Relaxed surfaces of PrAgZn (Imm2)

Miller indices refer to the conventional cell with roughly a = 4.7 Å, b = 7.2 Å, c = 8.1 Å. A slab's termination, or an adsorbate's site, needn't be the most stable one. Unless it was free, the lattice is the bulk crystal's, which may come from another functional.

A (011) slab (6 Ag, 6 Pr and 6 Zn atoms), relaxed in r2SCAN with the first 6 atoms held:
18
Lattice="4.6817 0 0 2.3409 5.385 0 0 0 29.4395" pbc="T T F"
Pr 2.341 2.48 13.188
Ag 4.682 4.673 13.155
Zn 4.682 0.157 14.147
Ag 4.682 2.578 15.379
Zn 2.341 3.619 16.187
Pr 2.341 0.381 16.284
Pr 4.682 2.24 7.921
Ag 2.341 4.392 7.875
Zn 4.682 5.309 8.63
Ag 2.341 2.236 9.976
Pr 4.682 0.02 10.89
Zn 4.682 3.212 10.864
Pr 4.682 2.789 18.498
Ag 2.341 5.013 18.576
Zn 2.341 0.553 19.548
Ag 2.341 2.934 20.815
Zn 4.682 4.038 21.357
Pr 4.682 0.745 21.577

A (011) slab (6 Ag, 6 Pr and 6 Zn atoms), relaxed in r2SCAN with the first 8 atoms held:
18
Lattice="4.6817 0 0 2.3409 5.385 0 0 0 30.4543" pbc="T T F"
Zn 4.682 5.221 11.923
Ag 2.341 2.258 13.155
Zn 4.682 3.299 13.964
Pr 4.682 0.061 14.061
Pr 2.341 2.48 16.34
Ag 4.682 4.673 16.308
Zn 4.682 0.157 17.299
Ag 4.682 2.578 18.531
Ag 4.682 1.819 7.97
Zn 2.341 2.756 8.734
Pr 4.682 5.005 8.705
Ag 2.341 4.373 10.865
Pr 4.682 2.135 11.007
Pr 2.341 0.381 19.377
Zn 2.341 3.575 19.43
Pr 4.682 2.836 21.669
Ag 2.341 5.053 21.682
Zn 2.341 0.685 22.371

A (121) slab (10 Ag, 10 Pr and 10 Zn atoms), relaxed in r2SCAN with the first 8 atoms held:
30
Lattice="5.8718 0 0 -2.5059 8.4874 0 0 0 27.9043" pbc="T T F"
Ag -0.92 5.586 11.966
Zn 0.98 2.33 13.219
Zn 3.222 6.352 13.874
Pr 0.158 7.904 13.905
Pr 3.95 3.268 14.111
Ag 1.001 4.824 14.216
Ag 5.592 0.422 14.686
Zn -0.887 5.653 15.938
Zn 2.447 4.027 8.154
Pr 3.872 1.195 8.52
Zn -1.438 8.205 8.569
Pr -0.623 5.175 8.698
Ag 2.33 6.609 8.818
Ag 0.884 2.254 9.189
Zn 0.38 7.471 10.48
Zn -0.855 3.043 11.063
Pr 2.037 4.528 11.223
Ag 2.862 1.476 11.468
Pr 3.328 8.456 11.453
Zn 3.797 1.208 16.559
Pr 0.737 2.731 16.594
Pr 2.09 6.629 16.79
Ag -0.826 8.135 17
Ag 3.684 3.742 17.432
Zn 5.649 0.485 18.665
Zn 1.869 4.54 19.231
Pr -1.044 5.966 19.231
Pr 2.796 1.473 19.467
Ag -0.175 2.923 19.604
Ag 1.826 7.095 19.9

A (010) slab (8 Ag, 8 Pr and 8 Zn atoms), relaxed in r2SCAN with the first 9 atoms held:
24
Lattice="4.6817 0 0 0 7.8388 0 0 0 28.9295" pbc="T T F"
Ag 0 4.981 11.599
Ag 2.341 1.062 12.237
Zn 0 2.374 12.362
Pr 2.341 4.003 13.764
Pr 0 7.327 13.764
Zn 0 2.374 15.166
Ag 2.341 1.062 15.291
Ag 0 4.981 15.929
Zn 2.341 6.293 16.055
Ag 2.341 1.053 8.088
Zn 0 2.446 8.07
Ag 0 5.045 8.525
Zn 2.341 6.274 8.629
Pr 0 0.032 10.099
Pr 2.341 3.452 10.105
Zn 2.341 6.296 11.582
Pr 0 0.042 17.443
Pr 2.341 3.448 17.438
Zn 2.341 6.31 18.943
Ag 0 4.972 19.082
Ag 2.341 1.092 19.596
Zn 0 2.377 19.612
Pr 0 7.4 20.924
Pr 2.341 3.932 20.975

A (031) slab (10 Ag, 10 Pr and 10 Zn atoms), relaxed in r2SCAN with the first 10 atoms held:
30
Lattice="4.6817 0 0 2.3409 12.3244 0 0 0 25.9508" pbc="T T F"
Zn 4.682 10.43 10.978
Pr 2.341 3.251 11.125
Ag 2.341 0.364 12.488
Pr 4.682 7.558 12.478
Zn 4.682 1.579 13.001
Ag 4.682 4.295 13.054
Zn 2.341 5.584 13.327
Pr 2.341 10.729 13.473
Pr 2.341 2.713 14.826
Ag 2.341 7.843 14.837
Ag 2.34 10.107 7.835
Pr 2.341 4.771 7.974
Zn 4.681 11.29 8.212
Ag 2.341 1.608 8.457
Zn 4.683 2.878 8.826
Pr 4.681 8.168 8.86
Ag 4.682 5.271 10.015
Pr 4.682 0.017 10.062
Zn 2.341 6.442 10.604
Ag 2.34 9.137 10.709
Zn 4.682 9.12 15.241
Ag 4.682 11.765 15.47
Zn 4.682 0.725 15.806
Pr 4.681 5.924 15.822
Ag 4.681 3.086 17.147
Pr 2.341 10.142 17.089
Zn 2.341 4.372 17.457
Ag 2.342 6.991 17.805
Pr 2.34 1.198 17.947
Zn 4.683 8.251 17.975
